Relaxed structures from a DFT study of the 90° Shockley partial in Si (Fd-3m)

They can include metastable forms and reference structures, such as a clean host or a free molecule. Learned potentials proposed many of the starting structures, and made any amorphous part.

A clean dipole's atoms and cell (Si288), relaxed in r2SCAN:
288
Lattice="18.9531 -18.9078 -0.1222 20.9436 18.9078 -0.1995 0 0 7.6996" pbc="T T T"
Si 35.323 2.704 -0.289
Si 32.928 6.642 -0.255
Si 25.3 -9.805 -0.178
Si 28.322 2.716 -0.218
Si 30.678 5.835 -0.179
Si 26.226 9.076 -0.217
Si 28.464 9.879 -0.22
Si 21.732 12.203 -0.179
Si 23.941 13.002 -0.188
Si 23.841 15.36 -0.168
Si 19.407 16.147 -0.164
Si 21.095 -16.143 -0.079
Si 16.601 -15.378 -0.091
Si 16.507 -13.014 -0.101
Si 23.161 -12.978 -0.125
Si 18.726 -12.215 -0.118
Si 25.334 -12.14 -0.142
Si 11.982 -9.86 -0.065
Si 31.864 -2.855 -0.091
Si 30.658 3.434 -0.122
Si 15.176 9.811 -0.137
Si 15.155 12.136 -0.09
Si 17.33 12.954 -0.15
Si 17.257 15.298 -0.13
Si 7.514 -6.635 -0.011
Si 9.748 -5.781 -0.035
Si 9.728 -3.364 -0.016
Si 5.103 -2.735 0.039
Si 4.317 3.578 0.04
Si 2.515 0.414 0.092
Si 8.626 2.91 0.055
Si 4.765 -0.381 0.176
Si 31.286 -0.607 0.417
Si 9.086 0.632 0.444
Si 11.358 0.632 1.326
Si 29.072 -0.595 1.416
Si 15.751 -0.397 1.583
Si 34.79 -0.425 1.601
Si 18.012 0.388 1.64
Si 39.051 0.396 1.589
Si 28.598 -9.77 1.684
Si 24.208 -9.028 1.747
Si 24.228 -6.686 1.724
Si 30.81 -6.737 1.687
Si 33.011 -5.995 1.713
Si 19.845 -5.902 1.736
Si 26.435 -5.914 1.694
Si 26.487 -3.581 1.688
Si 13.182 -3.475 1.723
Si 19.942 -3.543 1.71
Si 28.696 -2.88 1.663
Si 35.1 -2.788 1.656
Si 15.48 -2.745 1.709
Si 22.179 -2.736 1.702
Si 22.405 -0.384 1.68
Si 24.649 0.422 1.673
Si 18.273 2.738 1.695
Si 24.93 2.771 1.693
Si 11.756 2.916 1.695
Si 20.507 3.542 1.695
Si 27.206 3.543 1.689
Si 34.194 3.51 1.672
Si 13.97 3.6 1.701
Si 14.023 5.94 1.743
Si 20.611 5.9 1.717
Si 27.295 5.911 1.699
Si 16.234 6.692 1.745
Si 22.84 6.7 1.708
Si 29.55 6.682 1.719
Si 22.875 9.062 1.726
Si 29.576 9.071 1.707
Si 18.46 9.815 1.745
Si 25.102 9.858 1.716
Si 25.078 12.226 1.732
Si 20.617 12.99 1.747
Si 17.754 -16.156 1.838
Si 19.956 -15.352 1.838
Si 19.849 -12.996 1.811
Si 15.385 -12.215 1.829
Si 22.05 -12.194 1.796
Si 15.353 -9.844 1.808
Si 22.011 -9.84 1.766
Si 17.584 -9.058 1.783
Si 17.611 -6.695 1.753
Si 13.13 -5.858 1.775
Si 32.976 -3.671 1.778
Si 31.972 2.685 1.785
Si 9.657 6.819 1.788
Si 16.256 9.032 1.782
Si 11.866 9.846 1.793
Si 18.434 12.158 1.757
Si 20.519 15.347 1.76
Si 22.705 16.153 1.759
Si 13.163 -13.024 1.86
Si 10.865 -9.027 1.869
Si 10.873 -6.619 1.873
Si 6.359 -5.872 1.924
Si 8.498 -2.638 1.948
Si 7.48 6.01 1.908
Si 6.279 -3.501 1.951
Si 1.417 -0.398 1.976
Si 5.422 2.781 1.972
Si 7.548 3.678 1.971
Si 5.817 0.436 2.129
Si 32.601 0.381 2.066
Si 8.097 -0.302 2.308
Si 12.381 -0.3 3.32
Si 28.142 0.348 3.432
Si 25.821 -0.386 3.534
Si 14.673 0.406 3.485
Si 35.887 0.377 3.493
Si 27.514 -8.996 3.616
Si 27.532 -6.662 3.619
Si 23.159 -5.879 3.647
Si 29.75 -5.919 3.611
Si 29.781 -3.573 3.623
Si 16.585 -3.544 3.639
Si 23.257 -3.522 3.628
Si 18.845 -2.758 3.631
Si 25.484 -2.728 3.61
Si 12.056 -2.645 3.642
Si 19.075 -0.404 3.581
Si 38.101 -0.407 3.555
Si 21.318 0.407 3.592
Si 28.362 2.71 3.572
Si 35.352 2.707 3.599
Si 14.98 2.753 3.615
Si 21.586 2.757 3.622
Si 30.669 3.446 3.644
Si 17.205 3.53 3.625
Si 23.838 3.561 3.621
Si 10.753 3.768 3.65
Si 30.685 5.843 3.625
Si 23.942 5.922 3.634
Si 19.518 6.683 3.648
Si 26.19 6.706 3.629
Si 32.931 6.651 3.588
Si 26.225 9.08 3.64
Si 28.464 9.879 3.639
Si 23.164 -12.973 3.723
Si 18.733 -12.207 3.738
Si 25.338 -12.129 3.707
Si 18.697 -9.846 3.71
Si 25.313 -9.789 3.672
Si 14.221 -9.057 3.734
Si 20.914 -9.047 3.691
Si 14.244 -6.674 3.702
Si 20.942 -6.688 3.663
Si 16.498 -5.909 3.676
Si 31.993 -2.847 3.741
Si 17.302 5.884 3.66
Si 10.751 6.074 3.695
Si 12.97 6.75 3.677
Si 19.552 9.037 3.669
Si 12.968 9.071 3.704
Si 15.17 9.829 3.713
Si 21.761 9.845 3.654
Si 21.73 12.204 3.669
Si 17.335 12.943 3.678
Si 23.939 13.004 3.66
Si 17.254 15.278 3.675
Si 23.84 15.364 3.682
Si 19.409 16.138 3.689
Si 21.089 -16.143 3.765
Si 16.617 -15.366 3.779
Si 16.516 -13.005 3.756
Si 11.984 -9.854 3.787
Si 7.515 -6.635 3.844
Si 9.749 -5.782 3.814
Si 9.73 -3.365 3.834
Si 15.143 12.162 3.76
Si 5.101 -2.734 3.887
Si 2.469 0.407 3.932
Si 8.628 2.909 3.906
Si 4.314 3.579 3.886
Si 4.737 -0.382 4.017
Si 32.508 -0.6 4.251
Si 9.095 0.632 4.294
Si 34.711 -0.605 5.247
Si 11.364 0.633 5.177
Si 15.747 -0.397 5.438
Si 28.595 -9.779 5.531
Si 30.809 -6.762 5.52
Si 26.455 -5.874 5.545
Si 26.535 -3.527 5.539
Si 35.144 -2.891 5.497
Si 22.174 -2.738 5.547
Si 22.427 -0.387 5.494
Si 28.978 -0.411 5.479
Si 18.006 0.389 5.5
Si 24.689 0.409 5.458
Si 39.092 0.405 5.507
Si 18.267 2.738 5.548
Si 24.956 2.759 5.53
Si 11.759 2.919 5.546
Si 34.068 3.391 5.516
Si 20.5 3.542 5.548
Si 27.248 3.508 5.523
Si 34.042 5.805 5.506
Si 27.312 5.886 5.54
Si 22.06 -12.185 5.647
Si 22.021 -9.83 5.615
Si 17.568 -9.077 5.634
Si 24.22 -9.012 5.596
Si 17.602 -6.708 5.603
Si 24.245 -6.664 5.572
Si 33.002 -6.004 5.591
Si 13.129 -5.856 5.625
Si 19.838 -5.91 5.586
Si 13.181 -3.474 5.573
Si 19.937 -3.548 5.558
Si 28.753 -2.77 5.553
Si 15.48 -2.745 5.559
Si 31.722 2.66 5.627
Si 13.973 3.604 5.553
Si 14.024 5.945 5.596
Si 20.609 5.898 5.568
Si 29.572 6.646 5.568
Si 16.236 6.694 5.591
Si 22.835 6.705 5.561
Si 9.655 6.812 5.635
Si 16.257 9.034 5.625
Si 29.584 9.048 5.557
Si 22.873 9.066 5.576
Si 11.866 9.827 5.629
Si 18.457 9.83 5.598
Si 25.099 9.864 5.567
Si 18.426 12.18 5.613
Si 25.076 12.231 5.581
Si 20.618 12.987 5.6
Si 20.517 15.34 5.612
Si 22.703 16.151 5.614
Si 17.781 -16.148 5.695
Si 19.976 -15.344 5.69
Si 19.862 -12.988 5.662
Si 15.34 -12.263 5.678
Si 15.331 -9.876 5.658
Si 10.865 -9.025 5.72
Si 10.872 -6.618 5.724
Si 32.972 -3.68 5.67
Si 6.357 -5.866 5.773
Si 6.279 -3.496 5.8
Si 8.499 -2.638 5.797
Si 5.415 2.778 5.82
Si 7.543 3.674 5.818
Si 7.477 6.006 5.756
Si 1.442 -0.398 5.869
Si 31.175 0.351 5.91
Si 5.809 0.433 5.967
Si 8.093 -0.301 6.15
Si 12.377 -0.301 7.172
Si 35.617 0.34 7.261
Si 14.668 0.406 7.337
Si 29.719 -6.023 7.445
Si 19.1 -0.405 7.425
Si 25.656 -0.381 7.428
Si 37.933 -0.417 7.365
Si 21.358 0.402 7.433
Si 27.876 0.385 7.375
Si 20.912 -9.051 7.538
Si 27.497 -9.026 7.463
Si 20.939 -6.693 7.512
Si 27.5 -6.704 7.465
Si 16.498 -5.908 7.526
Si 23.155 -5.884 7.496
Si 29.73 -3.716 7.457
Si 16.587 -3.543 7.488
Si 23.247 -3.53 7.474
Si 18.85 -2.757 7.481
Si 25.468 -2.734 7.461
Si 12.055 -2.646 7.493
Si 14.98 2.751 7.466
Si 21.594 2.755 7.465
Si 17.202 3.534 7.477
Si 23.847 3.553 7.458
Si 10.752 3.769 7.499
Si 17.3 5.889 7.511
Si 23.947 5.916 7.477
Si 10.749 6.076 7.546
Si 19.517 6.682 7.496
Si 26.194 6.699 7.467
Si 12.966 6.759 7.53
Si 19.552 9.035 7.514
Si 21.761 9.845 7.506
Si 18.694 -9.852 7.558
Si 14.22 -9.059 7.583
Si 14.244 -6.674 7.55
Si 12.963 9.084 7.559

A clean dipole's atoms and cell (Si288), relaxed in r2SCAN:
288
Lattice="18.8609 -18.909 0.0129 21.0646 18.909 -0.0215 0 0 7.6996" pbc="T T T"
Si 16.513 -3.484 0.002
Si 18.806 -2.734 -0.001
Si 4.719 -0.398 0.003
Si 14.815 0.434 0.033
Si 21.381 0.405 0.004
Si 28.37 2.705 0.009
Si 30.741 5.828 0.048
Si 17.377 5.914 -0.009
Si 32.993 6.641 -0.013
Si 13.023 9.101 -0.009
Si 15.241 9.824 0.01
Si 28.535 9.867 -0.013
Si 15.225 12.147 0.042
Si 17.403 12.964 -0.006
Si 17.341 15.306 -0.002
Si 19.109 -0.385 0.054
Si 30.708 3.429 0.112
Si 31.85 -2.863 0.157
Si 9.088 0.61 0.256
Si 31.293 -0.612 0.663
Si 11.291 0.615 1.256
Si 29.079 -0.608 1.654
Si 34.799 -0.423 1.846
Si 39.081 0.403 1.837
Si 11.83 2.859 1.76
Si 9.741 6.756 1.846
Si 17.684 -16.147 1.919
Si 19.892 -15.348 1.925
Si 13.104 -13.021 1.929
Si 19.798 -12.989 1.922
Si 15.325 -12.199 1.916
Si 22.007 -12.2 1.921
Si 15.3 -9.823 1.903
Si 21.972 -9.844 1.919
Si 28.579 -9.82 1.892
Si 24.18 -9.052 1.912
Si 10.814 -9.04 1.922
Si 17.535 -9.04 1.914
Si 17.566 -6.673 1.911
Si 24.202 -6.706 1.914
Si 30.782 -6.735 1.934
Si 10.818 -6.638 1.918
Si 6.291 -5.908 1.924
Si 19.81 -5.897 1.913
Si 26.412 -5.936 1.908
Si 13.066 -5.824 1.896
Si 26.474 -3.6 1.91
Si 6.202 -3.544 1.913
Si 19.917 -3.538 1.911
Si 13.095 -3.426 1.871
Si 28.684 -2.89 1.901
Si 35.089 -2.786 1.915
Si 8.411 -2.701 1.903
Si 22.168 -2.743 1.911
Si 1.422 -0.392 1.897
Si 22.45 -0.393 1.922
Si 24.688 0.411 1.904
Si 5.464 2.78 1.915
Si 18.339 2.758 1.916
Si 24.985 2.761 1.912
Si 20.574 3.547 1.908
Si 27.259 3.534 1.913
Si 34.243 3.515 1.919
Si 7.621 3.638 1.932
Si 14.043 3.592 1.887
Si 14.088 5.937 1.894
Si 20.68 5.906 1.909
Si 27.357 5.901 1.912
Si 7.547 5.973 1.915
Si 16.3 6.703 1.917
Si 22.908 6.696 1.906
Si 29.613 6.671 1.942
Si 16.321 9.043 1.931
Si 22.94 9.056 1.906
Si 29.643 9.057 1.92
Si 18.529 9.824 1.909
Si 25.165 9.841 1.905
Si 11.924 9.852 1.913
Si 18.505 12.166 1.905
Si 25.135 12.206 1.901
Si 20.689 12.995 1.904
Si 20.599 15.353 1.898
Si 22.787 16.154 1.899
Si 32.986 -5.993 1.976
Si 32.964 -3.671 2.029
Si 15.403 -2.687 1.95
Si 7.911 -0.366 2.016
Si 5.702 0.416 1.955
Si 17.974 0.415 1.977
Si 32.02 2.686 2.021
Si 15.651 -0.326 2.079
Si 32.614 0.378 2.308
Si 11.198 -0.365 3.442
Si 11.793 -2.674 3.729
Si 28.161 0.339 3.67
Si 35.902 0.379 3.734
Si 10.849 3.684 3.719
Si 16.457 -12.988 3.847
Si 23.123 -12.982 3.846
Si 18.678 -12.193 3.849
Si 25.308 -12.153 3.844
Si 11.934 -9.857 3.849
Si 18.647 -9.828 3.845
Si 25.284 -9.811 3.84
Si 14.17 -9.044 3.83
Si 20.873 -9.044 3.844
Si 27.491 -9.03 3.817
Si 14.199 -6.659 3.807
Si 20.904 -6.683 3.844
Si 27.512 -6.691 3.832
Si 9.644 -5.875 3.842
Si 16.455 -5.888 3.838
Si 23.132 -5.893 3.84
Si 9.569 -3.502 3.831
Si 16.553 -3.522 3.836
Si 23.238 -3.534 3.84
Si 18.827 -2.748 3.837
Si 25.473 -2.745 3.832
Si 19.124 -0.398 3.845
Si 25.838 -0.403 3.772
Si 38.11 -0.403 3.796
Si 21.363 0.406 3.827
Si 28.41 2.7 3.799
Si 35.401 2.714 3.846
Si 8.724 2.798 3.833
Si 21.645 2.756 3.838
Si 15.129 2.903 3.848
Si 4.353 3.57 3.838
Si 17.338 3.613 3.839
Si 23.895 3.551 3.838
Si 17.4 5.949 3.841
Si 24.002 5.91 3.836
Si 10.826 6.006 3.773
Si 13.031 6.748 3.815
Si 19.611 6.718 3.835
Si 26.247 6.685 3.839
Si 32.994 6.651 3.831
Si 13.028 9.07 3.823
Si 19.632 9.065 3.837
Si 26.277 9.052 3.835
Si 28.513 9.835 3.847
Si 21.84 9.857 3.831
Si 21.806 12.213 3.828
Si 17.405 12.949 3.821
Si 24.015 13.002 3.827
Si 17.332 15.284 3.803
Si 23.92 15.361 3.825
Si 19.489 16.142 3.821
Si 21.026 -16.141 3.851
Si 16.546 -15.352 3.858
Si 7.423 -6.698 3.855
Si 29.725 -5.924 3.855
Si 29.769 -3.579 3.863
Si 5.064 -2.749 3.852
Si 4.732 -0.39 3.914
Si 2.466 0.405 3.862
Si 9.014 0.436 3.903
Si 30.718 3.439 3.878
Si 30.747 5.836 3.854
Si 15.233 9.833 3.857
Si 15.211 12.166 3.89
Si 31.983 -2.846 3.989
Si 14.734 0.621 4.095
Si 32.521 -0.603 4.493
Si 12.52 0.624 5.086
Si 34.725 -0.598 5.493
Si 13.105 -3.416 5.638
Si 11.963 2.875 5.591
Si 28.572 -9.811 5.739
Si 13.072 -5.815 5.702
Si 15.442 -2.693 5.74
Si 22.432 -0.392 5.745
Si 28.997 -0.421 5.716
Si 24.704 0.398 5.695
Si 39.094 0.411 5.747
Si 27.3 3.497 5.747
Si 7.611 3.616 5.736
Si 7.548 5.958 5.742
Si 9.727 6.775 5.694
Si 11.929 9.821 5.745
Si 20.595 15.347 5.746
Si 22.78 16.151 5.748
Si 17.709 -16.138 5.774
Si 19.91 -15.336 5.776
Si 19.808 -12.98 5.771
Si 15.282 -12.247 5.77
Si 22.015 -12.189 5.769
Si 15.278 -9.854 5.762
Si 21.983 -9.833 5.765
Si 17.518 -9.054 5.772
Si 10.816 -9.033 5.775
Si 24.191 -9.034 5.766
Si 30.786 -6.768 5.765
Si 17.552 -6.678 5.773
Si 24.22 -6.684 5.764
Si 10.82 -6.629 5.763
Si 6.299 -5.893 5.78
Si 19.799 -5.899 5.77
Si 26.435 -5.901 5.758
Si 6.218 -3.527 5.781
Si 19.904 -3.535 5.772
Si 26.526 -3.549 5.759
Si 35.134 -2.888 5.759
Si 28.742 -2.778 5.789
Si 8.441 -2.698 5.789
Si 22.155 -2.743 5.762
Si 1.4 -0.4 5.78
Si 15.915 -0.365 5.841
Si 5.863 0.422 5.833
Si 18.133 0.41 5.793
Si 25.006 2.747 5.75
Si 5.46 2.768 5.766
Si 18.352 2.764 5.768
Si 34.118 3.393 5.763
Si 20.578 3.554 5.765
Si 14.097 3.738 5.753
Si 34.106 5.809 5.753
Si 20.682 5.91 5.761
Si 27.373 5.874 5.753
Si 14.119 6.045 5.763
Si 29.635 6.636 5.792
Si 16.334 6.747 5.767
Si 22.906 6.705 5.76
Si 29.652 9.036 5.77
Si 16.338 9.074 5.777
Si 22.94 9.065 5.759
Si 18.537 9.856 5.761
Si 25.165 9.853 5.758
Si 18.501 12.199 5.759
Si 25.139 12.218 5.756
Si 20.693 12.996 5.755
Si 32.978 -6.003 5.853
Si 32.96 -3.678 5.922
Si 8.176 -0.332 5.939
Si 31.769 2.653 5.863
Si 31.194 0.346 6.155
Si 12.618 -0.334 7.295
Si 35.636 0.344 7.51
Si 10.853 3.691 7.526
Si 12.044 -2.64 7.586
Si 37.95 -0.409 7.617
Si 27.898 0.377 7.607
Si 10.835 6.016 7.596
Si 21.032 -16.138 7.701
Si 16.53 -15.369 7.69
Si 16.449 -13.003 7.691
Si 23.119 -12.983 7.694
Si 18.673 -12.205 7.693
Si 25.311 -12.186 7.689
Si 11.932 -9.863 7.695
Si 18.648 -9.84 7.691
Si 25.275 -9.843 7.687
Si 20.873 -9.052 7.69
Si 27.474 -9.061 7.671
Si 14.161 -9.023 7.679
Si 20.906 -6.692 7.689
Si 27.478 -6.734 7.682
Si 7.466 -6.649 7.7
Si 14.177 -6.623 7.657
Si 29.693 -6.032 7.686
Si 16.439 -5.862 7.696
Si 23.131 -5.897 7.688
Si 9.707 -5.796 7.696
Si 29.716 -3.725 7.695
Si 23.234 -3.542 7.684
Si 9.695 -3.38 7.686
Si 5.039 -2.759 7.697
Si 25.461 -2.751 7.68
Si 25.68 -0.397 7.656
Si 2.487 0.413 7.679
Si 35.371 2.711 7.66
Si 15.07 2.791 7.659
Si 21.657 2.756 7.686
Si 8.68 2.901 7.687
Si 23.909 3.548 7.676
Si 4.357 3.575 7.689
Si 17.287 3.562 7.689
Si 24.014 5.912 7.679
Si 19.593 6.696 7.684
Si 26.261 6.69 7.676
Si 13.027 6.781 7.684
Si 19.622 9.047 7.682
Si 26.295 9.067 7.677
Si 21.83 9.846 7.684
Si 21.797 12.202 7.68
Si 24.004 12.993 7.678
Si 23.903 15.349 7.673
Si 19.492 16.153 7.67
